Relaxed structures: P21/m TiS3(001) on R-3c Al2O3(11-23)

5 cells of TiS3(001) on 2 of Al2O3(11-23), with [1-20] along [1-100]; the film is strained by −0.6% and −3.9% in the plane and +1.3% along its normal. The learned potential PET-MAD placed the film on the substrate, for up to three pairs of terminations. DFT then relaxed up to 6 Å on each side of the interface, with the rest of the substrate held and the rest of the film rigid, and the same atoms of each slab alone.

The interface (64 Al, 96 O, 90 S and 30 Ti atoms), relaxed in r2SCAN+rVV10:
280
Lattice="2.2049 7.9246 0 -10.229 0 0 0 0 56" pbc="T T F"
Al -5.813 0.337 7.31
Al -0.699 0.337 7.31
O -7.489 0.616 7.32
O -2.375 0.616 7.32
O -6.798 3.357 7.48
O -1.683 3.357 7.48
O -6.132 5.739 7.505
O -1.018 5.739 7.505
O -4.039 3.881 7.591
O 1.076 3.881 7.591
Al -7.748 4.957 7.664
Al -2.634 4.957 7.664
O -3.515 6.601 7.737
O 1.599 6.601 7.737
O -9.819 1.463 7.817
O -4.705 1.463 7.817
Al -8.183 2.3 7.805
Al -3.068 2.3 7.805
Al -5.519 4.222 8.495
Al -0.405 4.222 8.495
Al -5.453 6.993 8.518
Al -0.339 6.993 8.518
O -7.453 4.918 9.488
O -2.339 4.918 9.488
O -8.221 2.165 9.647
O -3.106 2.165 9.647
O -6.737 7.645 9.626
O -1.623 7.645 9.626
Al -4.86 1.388 9.678
Al 0.255 1.388 9.678
O -6.328 0.231 9.751
O -1.214 0.231 9.751
O -4.831 5.72 9.792
O 0.283 5.72 9.792
Al -8.204 6.515 9.871
Al -3.09 6.515 9.871
O -5.661 3.009 9.965
O -0.547 3.009 9.965
Al -7.439 3.528 10.633
Al -2.324 3.528 10.633
Al -7.76 0.737 10.862
Al -2.645 0.737 10.862
O -9.59 1.24 11.527
O -4.476 1.24 11.527
O -8.905 4.016 11.685
O -3.791 4.016 11.685
Al -4.905 5.634 11.685
Al 0.209 5.634 11.685
O -8.23 6.443 11.685
O -3.115 6.443 11.685
O -7.023 2.07 11.919
O -1.909 2.07 11.919
Al -5.233 2.879 11.918
Al -0.119 2.879 11.918
O -6.348 4.497 11.919
O -1.233 4.497 11.919
O -5.673 7.27 12.088
O -0.558 7.27 12.088
Al -7.463 7.768 12.726
Al -2.348 7.768 12.726
Al -7.79 5.013 12.958
Al -2.676 5.013 12.958
O -4.466 5.512 13.596
O 0.649 5.512 13.596
O -5.995 0.361 13.765
O -0.881 0.361 13.765
Al -7.11 1.978 13.766
Al -1.996 1.978 13.766
O -5.32 2.788 13.765
O -0.206 2.788 13.765
O -8.553 0.841 13.999
O -3.438 0.841 13.999
O -7.023 6.339 13.999
O -1.909 6.339 13.999
Al -5.233 7.148 13.998
Al -0.119 7.148 13.998
O -7.878 3.615 14.168
O -2.763 3.615 14.168
Al -4.553 4.113 14.806
Al 0.561 4.113 14.806
Al -4.881 1.358 15.039
Al 0.234 1.358 15.039
O -6.671 1.856 15.677
O -1.556 1.856 15.677
O -5.995 4.63 15.846
O -0.881 4.63 15.846
Al -7.11 6.247 15.847
Al -1.996 6.247 15.847
O -5.32 7.057 15.846
O -0.206 7.057 15.846
O -9.228 2.683 16.08
O -4.114 2.683 16.08
Al -7.438 3.492 16.079
Al -2.323 3.492 16.079
O -8.553 5.11 16.08
O -3.438 5.11 16.08
O -7.878 7.884 16.249
O -2.763 7.884 16.249
Al -6.758 0.457 16.887
Al -1.643 0.457 16.887
Al -4.881 5.627 17.119
Al 0.234 5.627 17.119
O -6.671 6.125 17.757
O -1.556 6.125 17.757
O -8.2 0.974 17.926
O -3.086 0.974 17.926
Al -9.315 2.592 17.927
Al -4.201 2.592 17.927
O -7.525 3.401 17.926
O -2.411 3.401 17.926
O -4.094 6.943 18.147
O 1.022 6.943 18.149
O -5.641 1.457 18.156
O -0.526 1.453 18.163
Al -7.424 7.776 18.197
Al -2.311 7.776 18.189
O -4.955 4.23 18.326
O 0.154 4.227 18.324
Al -6.771 4.734 18.981
Al -1.66 4.729 18.972
Al -1.99 1.944 19.215
Al -7.103 1.951 19.205
O -8.883 2.461 19.889
O -3.761 2.459 19.891
Al -4.146 6.862 19.971
Al 0.962 6.855 19.968
O -3.083 5.249 20.05
O -8.209 5.25 20.06
O -7.52 7.683 20.079
O -2.394 7.688 20.051
O -6.312 3.295 20.203
O -1.214 3.293 20.213
Al -4.538 4.096 20.204
Al 0.558 4.092 20.199
O -5.61 5.742 20.224
O -0.499 5.738 20.223
O -7.116 0.548 20.346
O -1.99 0.539 20.37
Al -9.033 1.209 21.315
Al -3.902 1.191 21.303
Al -6.939 6.347 21.338
Al -1.841 6.333 21.317
Al -6.348 3.165 22.025
Al -1.265 3.167 22.046
O 0.373 4.022 22.039
O -3.708 6.776 22.02
Al -6.794 0.489 22.146
O -4.711 4.024 22.062
O 1.415 6.745 22.131
Al -1.678 0.466 22.194
O -5.381 1.563 22.232
O -0.272 1.566 22.262
O -1.107 7.595 22.323
O -7.746 2.089 22.367
O -2.636 2.06 22.391
O -6.204 7.613 22.351
O -7.086 4.817 22.488
O -2.023 4.835 22.541
Al -8.768 5.101 22.73
Al -3.704 5.188 22.751
S -4.353 6.005 25.01
S -8.918 4.638 25.116
S -9.623 0.738 25.243
S -7.71 1.383 25.249
S -5.114 2.352 25.23
S -3.184 2.965 25.246
S 0.133 7.769 25.197
S -0.586 3.89 25.307
S -1.776 7.095 25.272
S -6.301 5.509 25.377
Ti -3.58 1.083 26.735
Ti -9.237 2.637 26.737
Ti -0.221 5.872 26.736
Ti -4.715 4.214 26.75
Ti -5.899 7.464 26.775
S -5.837 0.284 27.669
S -1.295 1.869 27.677
S -6.993 3.449 27.678
S -2.465 5.048 27.678
S -8.166 6.637 27.677
S -8.698 1.084 28.549
S -4.148 2.654 28.544
S 0.398 4.252 28.509
S -5.299 5.838 28.53
S -0.782 7.421 28.536
Ti -0.719 0.286 29.466
Ti -6.415 1.871 29.466
Ti -1.882 3.456 29.466
Ti -7.579 5.041 29.466
Ti -3.046 6.626 29.466
S -4.896 0.664 30.984
S -2.246 1.497 30.969
S -0.364 2.249 30.984
S -7.942 3.082 30.969
S -6.06 3.834 30.984
S -3.41 4.667 30.969
S -1.528 5.419 30.984
S 1.123 6.252 30.969
S -7.224 7.004 30.984
S -4.574 7.837 30.969
S -1.007 0.232 34.08
S -8.584 1.061 34.064
S -6.704 1.817 34.08
S -4.052 2.646 34.064
S -2.171 3.402 34.08
S 0.481 4.231 34.064
S -7.868 4.987 34.08
S -5.215 5.816 34.064
S -3.335 6.572 34.08
S -0.683 7.401 34.064
Ti -2.533 1.439 35.582
Ti -8.23 3.024 35.582
Ti -3.697 4.609 35.582
Ti 0.836 6.193 35.582
Ti -4.861 7.778 35.582
S -4.801 0.646 36.524
S -0.268 2.231 36.524
S -5.964 3.816 36.524
S -1.432 5.401 36.524
S -7.128 6.986 36.524
S -7.65 1.438 37.372
S -3.117 3.023 37.372
S -8.814 4.608 37.372
S -4.281 6.193 37.372
S 0.251 7.778 37.372
Ti -9.915 0.648 38.315
Ti -5.382 2.232 38.315
Ti -0.849 3.817 38.315
Ti -6.546 5.402 38.315
Ti -2.013 6.987 38.315
S -5.745 0.274 39.817
S -3.863 1.025 39.833
S -1.213 1.859 39.817
S 0.669 2.61 39.833
S -6.909 3.444 39.817
S -5.027 4.195 39.833
S -2.377 5.028 39.817
S -0.495 5.78 39.833
S -8.073 6.613 39.817
S -6.191 7.365 39.833
S 0.026 0.594 42.928
S -7.551 1.422 42.913
S -5.671 2.179 42.928
S -3.018 3.007 42.913
S -1.138 3.764 42.928
S -8.715 4.592 42.913
S -6.835 5.348 42.928
S -4.182 6.177 42.913
S -2.302 6.933 42.928
S 0.35 7.762 42.913
Ti -6.033 0.215 44.431
Ti -1.5 1.8 44.431
Ti -7.197 3.385 44.431
Ti -2.664 4.97 44.431
Ti -8.36 6.555 44.431
S -3.767 1.007 45.373
S -9.463 2.592 45.373
S -4.931 4.177 45.373
S -0.398 5.762 45.373
S -6.095 7.347 45.373
S -0.922 0.212 46.208
S -6.618 1.797 46.208
S -2.086 3.382 46.208
S -7.782 4.967 46.208
S -3.25 6.552 46.208
Ti -8.886 1.009 47.151
Ti -4.353 2.593 47.151
Ti 0.18 4.178 47.151
Ti -5.517 5.763 47.151
Ti -0.984 7.348 47.151
S -4.72 0.641 48.652
S -2.829 1.371 48.657
S -0.187 2.226 48.652
S -8.525 2.957 48.657
S -5.884 3.811 48.652
S -3.993 4.541 48.657
S -1.351 5.396 48.652
S 0.54 6.126 48.657
S -7.048 6.981 48.652
S -5.157 7.711 48.657

The strained slab of P21/m TiS3(001) alone (90 S and 30 Ti atoms), relaxed in r2SCAN+rVV10:
120
Lattice="2.2049 7.9246 0 -10.229 0 0 0 0 38.4" pbc="T T F"
S -9.623 0.757 7.487
S -7.718 1.46 7.485
S -5.09 2.342 7.487
S -3.186 3.045 7.485
S -0.557 3.927 7.487
S -8.882 4.63 7.486
S -6.254 5.512 7.487
S -4.349 6.214 7.485
S -1.722 7.097 7.487
S 0.183 7.799 7.485
Ti -3.555 1.109 8.993
Ti -9.252 2.694 8.993
Ti -4.719 4.279 8.993
Ti -0.187 5.864 8.993
Ti -5.883 7.449 8.993
S -5.821 0.317 9.929
S -1.289 1.902 9.929
S -6.985 3.486 9.929
S -2.453 5.071 9.929
S -8.149 6.656 9.929
S -8.67 1.108 10.781
S -4.137 2.693 10.781
S 0.395 4.278 10.781
S -5.301 5.863 10.781
S -0.769 7.448 10.781
Ti -0.707 0.316 11.716
Ti -6.403 1.901 11.716
Ti -1.87 3.486 11.716
Ti -7.567 5.07 11.716
Ti -3.034 6.655 11.716
S -4.884 0.694 13.234
S -2.234 1.527 13.219
S -0.352 2.279 13.234
S -7.93 3.112 13.219
S -6.048 3.863 13.234
S -3.398 4.697 13.219
S -1.516 5.448 13.234
S 1.135 6.282 13.219
S -7.212 7.033 13.234
S -4.562 7.867 13.219
S -0.995 0.262 16.329
S -8.572 1.09 16.314
S -6.692 1.847 16.329
S -4.04 2.675 16.314
S -2.159 3.432 16.329
S 0.493 4.26 16.314
S -7.856 5.017 16.329
S -5.203 5.845 16.314
S -3.323 6.602 16.329
S -0.671 7.43 16.314
Ti -2.521 1.468 17.832
Ti -8.218 3.053 17.832
Ti -3.685 4.638 17.832
Ti 0.848 6.223 17.832
Ti -4.849 7.808 17.832
S -4.788 0.676 18.774
S -0.256 2.26 18.774
S -5.952 3.845 18.774
S -1.42 5.43 18.774
S -7.116 7.015 18.774
S -7.638 1.468 19.622
S -3.105 3.052 19.622
S -8.802 4.637 19.622
S -4.269 6.222 19.622
S 0.263 7.807 19.622
Ti -9.902 0.677 20.564
Ti -5.37 2.262 20.564
Ti -0.837 3.847 20.564
Ti -6.534 5.432 20.564
Ti -2.001 7.017 20.564
S -5.733 0.303 22.067
S -3.851 1.055 22.083
S -1.201 1.888 22.067
S 0.681 2.64 22.083
S -6.897 3.473 22.067
S -5.015 4.225 22.083
S -2.365 5.058 22.067
S -0.483 5.81 22.083
S -8.061 6.643 22.067
S -6.179 7.395 22.083
S 0.038 0.623 25.178
S -7.539 1.452 25.163
S -5.659 2.208 25.178
S -3.006 3.037 25.163
S -1.126 3.793 25.178
S -8.703 4.622 25.163
S -6.822 5.378 25.178
S -4.17 6.206 25.163
S -2.29 6.963 25.178
S 0.362 7.791 25.163
Ti -6.021 0.244 26.681
Ti -1.488 1.829 26.681
Ti -7.185 3.414 26.681
Ti -2.652 4.999 26.681
Ti -8.348 6.584 26.681
S -3.755 1.036 27.623
S -9.451 2.621 27.623
S -4.919 4.206 27.623
S -0.386 5.791 27.623
S -6.083 7.376 27.623
S -0.91 0.242 28.457
S -6.606 1.826 28.457
S -2.074 3.411 28.457
S -7.77 4.996 28.457
S -3.238 6.581 28.457
Ti -8.874 1.038 29.401
Ti -4.341 2.623 29.401
Ti 0.192 4.208 29.401
Ti -5.505 5.793 29.401
Ti -0.972 7.378 29.401
S -4.708 0.671 30.902
S -2.817 1.401 30.907
S -0.175 2.256 30.902
S -8.513 2.986 30.907
S -5.872 3.841 30.902
S -3.981 4.571 30.907
S -1.339 5.426 30.902
S 0.552 6.156 30.907
S -7.035 7.011 30.902
S -5.145 7.741 30.907
